Relaxed structures from a DFT study of CO adsorbed on bare θ-TaN(0001), ending in Ta

They can include metastable forms and reference structures, such as a clean host or a free molecule. Learned potentials proposed many of the starting structures, and made any amorphous part.

A slab (CN36OTa48), relaxed in r2SCAN+rVV10 with the first 36 atoms held:
86
Lattice="10.1499 0 0 -5.0749 8.79 0 0 0 26" pbc="T T F"
Ta 0 0 5
Ta 5.075 0 5
Ta 2.537 1.465 5
Ta 7.612 1.465 5
Ta 0 2.93 5
Ta 5.075 2.93 5
Ta -2.537 4.395 5
Ta 2.537 4.395 5
Ta 0 5.86 5
Ta 5.075 5.86 5
Ta -2.537 7.325 5
Ta 2.537 7.325 5
N 3.383 0 6.44
N 8.458 0 6.44
N 0.846 1.465 6.44
N 5.921 1.465 6.44
N -1.692 2.93 6.44
N 3.383 2.93 6.44
N 0.846 4.395 6.44
N 5.921 4.395 6.44
N -1.692 5.86 6.44
N 3.383 5.86 6.44
N -4.229 7.325 6.44
N 0.846 7.325 6.44
Ta 0 0 7.88
Ta 5.075 0 7.88
Ta 2.537 1.465 7.88
Ta 7.612 1.465 7.88
Ta 0 2.93 7.88
Ta 5.075 2.93 7.88
Ta -2.537 4.395 7.88
Ta 2.537 4.395 7.88
Ta 0 5.86 7.88
Ta 5.075 5.86 7.88
Ta -2.537 7.325 7.88
Ta 2.537 7.325 7.88
N 8.457 0.001 9.323
N 0.847 1.465 9.322
N 5.92 1.464 9.329
N 3.384 2.93 9.323
N 8.455 2.93 9.328
N 0.844 4.395 9.324
N 5.923 4.392 9.328
N -1.694 5.856 9.326
N 3.383 5.861 9.322
N -4.229 7.323 9.323
N 0.843 7.325 9.325
N -1.69 8.788 9.325
Ta 0.004 0.001 10.762
Ta 5.075 0 10.775
Ta 2.542 1.463 10.764
Ta 7.612 1.465 10.772
Ta -0.001 2.93 10.768
Ta 5.075 2.929 10.772
Ta -2.538 4.395 10.78
Ta 2.536 4.399 10.762
Ta -0.003 5.858 10.769
Ta 5.076 5.859 10.768
Ta -2.538 7.322 10.769
Ta 2.533 7.328 10.764
N 0.857 1.464 12.177
N 5.917 1.458 12.208
N -1.687 2.922 12.193
N 3.371 2.938 12.171
N 0.85 4.393 12.179
N 5.911 4.395 12.193
N -1.684 5.873 12.187
N 3.376 5.869 12.177
N 0.837 7.321 12.188
N 5.917 7.328 12.179
N -1.691 8.781 12.188
N 3.396 8.783 12.171
Ta 7.676 1.403 13.649
Ta 2.523 1.458 13.636
Ta 0.049 2.916 13.641
Ta 4.99 2.954 13.649
Ta 2.53 4.394 13.636
Ta 5.038 5.895 13.641
Ta 2.539 7.309 13.636
Ta 5.078 8.783 13.637
Ta 7.61 4.392 13.696
Ta 0 5.874 13.651
Ta -2.526 7.332 13.651
Ta -0.01 8.774 13.662
C 6.81 3.004 14.917
O 6.139 1.843 15.164

A slab (CN36OTa48), relaxed in rev-vdW-DF2 with the first 36 atoms held:
86
Lattice="10.1844 0 0 -5.0922 8.8199 0 0 0 26.0884" pbc="T T F"
Ta 0 0 5.017
Ta 5.092 0 5.017
Ta 2.546 1.47 5.017
Ta 7.638 1.47 5.017
Ta 0 2.94 5.017
Ta 5.092 2.94 5.017
Ta -2.546 4.41 5.017
Ta 2.546 4.41 5.017
Ta 0 5.88 5.017
Ta 5.092 5.88 5.017
Ta -2.546 7.35 5.017
Ta 2.546 7.35 5.017
N 3.394 0 6.462
N 8.487 0 6.462
N 0.849 1.47 6.462
N 5.941 1.47 6.462
N -1.698 2.94 6.462
N 3.395 2.94 6.462
N 0.849 4.41 6.462
N 5.941 4.41 6.462
N -1.698 5.88 6.462
N 3.394 5.88 6.462
N -4.243 7.35 6.462
N 0.849 7.35 6.462
Ta 0 0 7.907
Ta 5.092 0 7.907
Ta 2.546 1.47 7.907
Ta 7.638 1.47 7.907
Ta 0 2.94 7.907
Ta 5.092 2.94 7.907
Ta -2.546 4.41 7.907
Ta 2.546 4.41 7.907
Ta 0 5.88 7.907
Ta 5.092 5.88 7.907
Ta -2.546 7.35 7.907
Ta 2.546 7.35 7.907
N 8.487 0 9.355
N 0.847 1.472 9.356
N 5.941 1.468 9.354
N -1.696 2.942 9.36
N 3.394 2.94 9.354
N 0.845 4.409 9.36
N 5.943 4.409 9.355
N -1.698 5.88 9.36
N 3.396 5.879 9.354
N 0.847 7.348 9.355
N -4.242 7.351 9.355
N -1.699 8.819 9.355
Ta 0 0.002 10.803
Ta 2.545 1.471 10.804
Ta 7.639 1.47 10.805
Ta 0 2.938 10.815
Ta 5.092 2.937 10.799
Ta -2.546 4.411 10.81
Ta 2.544 4.41 10.805
Ta -0.001 5.88 10.809
Ta 5.095 5.881 10.802
Ta -2.546 7.349 10.809
Ta 2.548 7.348 10.798
Ta -0.002 8.817 10.801
N 3.388 0.003 12.226
N 0.859 1.452 12.219
N 5.936 1.462 12.219
N 3.397 2.938 12.22
N 8.48 2.939 12.237
N 0.851 4.414 12.236
N 5.931 4.401 12.218
N -1.703 5.887 12.245
N 3.404 5.878 12.219
N -4.246 7.356 12.226
N 0.858 7.351 12.217
N 3.394 8.815 12.218
Ta 5.089 0.013 13.681
Ta 7.607 1.438 13.684
Ta 2.55 1.465 13.69
Ta 0.003 2.933 13.735
Ta 5.092 2.946 13.676
Ta 2.583 4.419 13.683
Ta 7.574 4.39 13.697
Ta 0.045 5.925 13.695
Ta 5.079 5.89 13.684
Ta -2.569 7.381 13.699
Ta 2.539 7.353 13.676
Ta 5.091 8.813 13.69
C -0.774 4.276 15.016
O -1.427 5.41 15.313

A slab (CN36OTa48), relaxed in vdW-DF2 with the first 36 atoms held:
86
Lattice="10.427 0 0 -5.2135 9.03 0 0 0 26.7098" pbc="T T F"
Ta 0 0 5.136
Ta 5.214 0 5.136
Ta 2.606 1.505 5.136
Ta 7.82 1.505 5.136
Ta 0 3.01 5.136
Ta 5.214 3.01 5.136
Ta -2.606 4.515 5.136
Ta 2.606 4.515 5.136
Ta 0 6.02 5.136
Ta 5.213 6.02 5.136
Ta -2.606 7.525 5.136
Ta 2.606 7.525 5.136
N 3.475 0 6.616
N 8.689 0 6.616
N 0.869 1.505 6.616
N 6.083 1.505 6.616
N -1.738 3.01 6.616
N 3.475 3.01 6.616
N 0.869 4.515 6.616
N 6.083 4.515 6.616
N -1.738 6.02 6.616
N 3.475 6.02 6.616
N -4.345 7.525 6.616
N 0.869 7.525 6.616
Ta 0 0 8.095
Ta 5.214 0 8.095
Ta 2.606 1.505 8.095
Ta 7.82 1.505 8.095
Ta 0 3.01 8.095
Ta 5.214 3.01 8.095
Ta -2.606 4.515 8.095
Ta 2.606 4.515 8.095
Ta 0 6.02 8.095
Ta 5.213 6.02 8.095
Ta -2.606 7.525 8.095
Ta 2.606 7.525 8.095
N 8.688 0 9.577
N 0.867 1.507 9.578
N 6.082 1.503 9.577
N -1.737 3.012 9.583
N 3.475 3.01 9.577
N 0.866 4.514 9.583
N 6.084 4.514 9.578
N -1.738 6.019 9.583
N 3.477 6.019 9.577
N -4.344 7.525 9.578
N 0.867 7.522 9.578
N -1.739 9.029 9.578
Ta -0.002 0.003 11.06
Ta 2.605 1.508 11.061
Ta 7.821 1.505 11.063
Ta -0.001 3.01 11.073
Ta 5.214 3.006 11.057
Ta -2.604 4.517 11.071
Ta 2.605 4.515 11.063
Ta -0.003 6.019 11.07
Ta 5.218 6.021 11.059
Ta -2.607 7.524 11.068
Ta 2.609 7.522 11.056
Ta -0.003 9.026 11.058
N 3.465 0.005 12.507
N 0.877 1.49 12.5
N 6.077 1.493 12.501
N 3.481 3.01 12.501
N 8.679 3.009 12.521
N 0.873 4.521 12.521
N 6.081 4.505 12.504
N -1.743 6.026 12.536
N 3.487 6.016 12.502
N -4.348 7.535 12.507
N 0.875 7.519 12.504
N 3.472 9.024 12.499
Ta 5.206 0.016 14.014
Ta 2.609 1.501 14.02
Ta 7.778 1.463 14.013
Ta 5.212 3.015 14.009
Ta 2.658 4.527 14.013
Ta 7.732 4.491 14.037
Ta 5.199 6.033 14.016
Ta 0.06 6.083 14.035
Ta 2.6 7.528 14.009
Ta -2.642 7.578 14.029
Ta 5.211 9.024 14.021
Ta 0.008 2.993 14.069
C -0.783 4.361 15.337
O -1.433 5.492 15.678

A slab (CN36OTa48), relaxed in RPBE with the first 36 atoms held:
86
Lattice="10.2676 0 0 -5.1338 8.892 0 0 0 26.3016" pbc="T T F"
Ta 0 0 5.058
Ta 5.134 0 5.058
Ta 2.566 1.482 5.058
Ta 7.7 1.482 5.058
Ta 0 2.964 5.058
Ta 5.134 2.964 5.058
Ta -2.566 4.446 5.058
Ta 2.566 4.446 5.058
Ta 0 5.928 5.058
Ta 5.134 5.928 5.058
Ta -2.566 7.41 5.058
Ta 2.566 7.41 5.058
N 3.422 0 6.515
N 8.556 0 6.515
N 0.856 1.482 6.515
N 5.99 1.482 6.515
N -1.712 2.964 6.515
N 3.422 2.964 6.515
N 0.856 4.446 6.515
N 5.99 4.446 6.515
N -1.712 5.928 6.515
N 3.422 5.928 6.515
N -4.278 7.41 6.515
N 0.856 7.41 6.515
Ta 0 0 7.971
Ta 5.134 0 7.971
Ta 2.566 1.482 7.971
Ta 7.7 1.482 7.971
Ta 0 2.964 7.971
Ta 5.134 2.964 7.971
Ta -2.566 4.446 7.971
Ta 2.566 4.446 7.971
Ta 0 5.928 7.971
Ta 5.134 5.928 7.971
Ta -2.566 7.41 7.971
Ta 2.566 7.41 7.971
N 8.555 -0.001 9.43
N 0.853 1.484 9.432
N 5.989 1.48 9.43
N -1.71 2.966 9.436
N 3.422 2.964 9.43
N 0.852 4.445 9.436
N 5.991 4.445 9.432
N -1.712 5.927 9.436
N 3.423 5.926 9.43
N -4.277 7.41 9.431
N 0.854 7.407 9.431
N -1.713 8.891 9.431
Ta -0.002 0.002 10.89
Ta 2.566 1.484 10.891
Ta 7.702 1.482 10.893
Ta 0 2.962 10.902
Ta 5.135 2.961 10.887
Ta -2.566 4.448 10.901
Ta 2.565 4.446 10.893
Ta -0.002 5.928 10.9
Ta 5.137 5.929 10.89
Ta -2.567 7.409 10.896
Ta 2.568 7.407 10.887
Ta -0.003 8.889 10.889
N 3.415 0.004 12.321
N 0.867 1.462 12.314
N 5.986 1.472 12.316
N 3.428 2.964 12.317
N 8.549 2.963 12.336
N 5.983 4.437 12.319
N 0.858 4.45 12.335
N -1.718 5.936 12.344
N 3.432 5.924 12.317
N -4.282 7.418 12.321
N 0.863 7.408 12.319
N 3.419 8.885 12.315
Ta 5.129 0.011 13.792
Ta 7.665 1.443 13.793
Ta 2.571 1.478 13.798
Ta 0.005 2.953 13.841
Ta 5.138 2.972 13.787
Ta 7.643 4.43 13.817
Ta 2.613 4.455 13.793
Ta 5.123 5.937 13.795
Ta 0.039 5.969 13.815
Ta 2.556 7.412 13.787
Ta -2.598 7.456 13.806
Ta 5.132 8.885 13.798
C -0.764 4.283 15.145
O -1.406 5.399 15.499

A slab (N36Ta48), relaxed in RPBE with the first 36 atoms held:
84
Lattice="10.2676 0 0 -5.1338 8.892 0 0 0 26.3016" pbc="T T F"
Ta 0 0 5.058
Ta 5.134 0 5.058
Ta 2.566 1.482 5.058
Ta 7.7 1.482 5.058
Ta 0 2.964 5.058
Ta 5.134 2.964 5.058
Ta -2.566 4.446 5.058
Ta 2.566 4.446 5.058
Ta 0 5.928 5.058
Ta 5.134 5.928 5.058
Ta -2.566 7.41 5.058
Ta 2.566 7.41 5.058
N 3.422 0 6.515
N 8.556 0 6.515
N 0.856 1.482 6.515
N 5.99 1.482 6.515
N -1.712 2.964 6.515
N 3.422 2.964 6.515
N 0.856 4.446 6.515
N 5.99 4.446 6.515
N -1.712 5.928 6.515
N 3.422 5.928 6.515
N -4.278 7.41 6.515
N 0.856 7.41 6.515
Ta 0 0 7.971
Ta 5.134 0 7.971
Ta 2.566 1.482 7.971
Ta 7.7 1.482 7.971
Ta 0 2.964 7.971
Ta 5.134 2.964 7.971
Ta -2.566 4.446 7.971
Ta 2.566 4.446 7.971
Ta 0 5.928 7.971
Ta 5.134 5.928 7.971
Ta -2.566 7.41 7.971
Ta 2.566 7.41 7.971
N 3.422 -0.001 9.431
N 8.556 -0.001 9.431
N 0.855 1.481 9.431
N 5.989 1.481 9.431
N -1.712 2.963 9.431
N 3.422 2.963 9.431
N 0.855 4.445 9.431
N 5.989 4.445 9.431
N -1.712 5.927 9.431
N 3.422 5.927 9.431
N -4.279 7.409 9.431
N 0.855 7.409 9.431
Ta 0 0 10.894
Ta 5.134 0 10.894
Ta 2.567 1.482 10.894
Ta 7.701 1.482 10.894
Ta 0 2.964 10.894
Ta 5.134 2.964 10.894
Ta -2.567 4.446 10.894
Ta 2.567 4.446 10.894
Ta 0 5.928 10.894
Ta 5.134 5.928 10.894
Ta -2.567 7.41 10.894
Ta 2.567 7.41 10.894
N 0.855 1.481 12.319
N 5.989 1.481 12.319
N 3.422 2.963 12.319
N 8.555 2.963 12.319
N 0.855 4.445 12.319
N 5.989 4.445 12.319
N -1.712 5.927 12.319
N 3.422 5.927 12.319
N 0.855 7.409 12.319
N 5.989 7.409 12.319
N -1.712 8.891 12.319
N 3.422 8.891 12.319
Ta 2.566 1.48 13.799
Ta 7.699 1.48 13.799
Ta -0.001 2.962 13.799
Ta 5.132 2.962 13.799
Ta 2.565 4.444 13.799
Ta 7.699 4.444 13.799
Ta -0.001 5.926 13.799
Ta 5.133 5.926 13.799
Ta -2.568 7.408 13.799
Ta 2.566 7.408 13.799
Ta -0.001 8.89 13.799
Ta 5.132 8.89 13.799
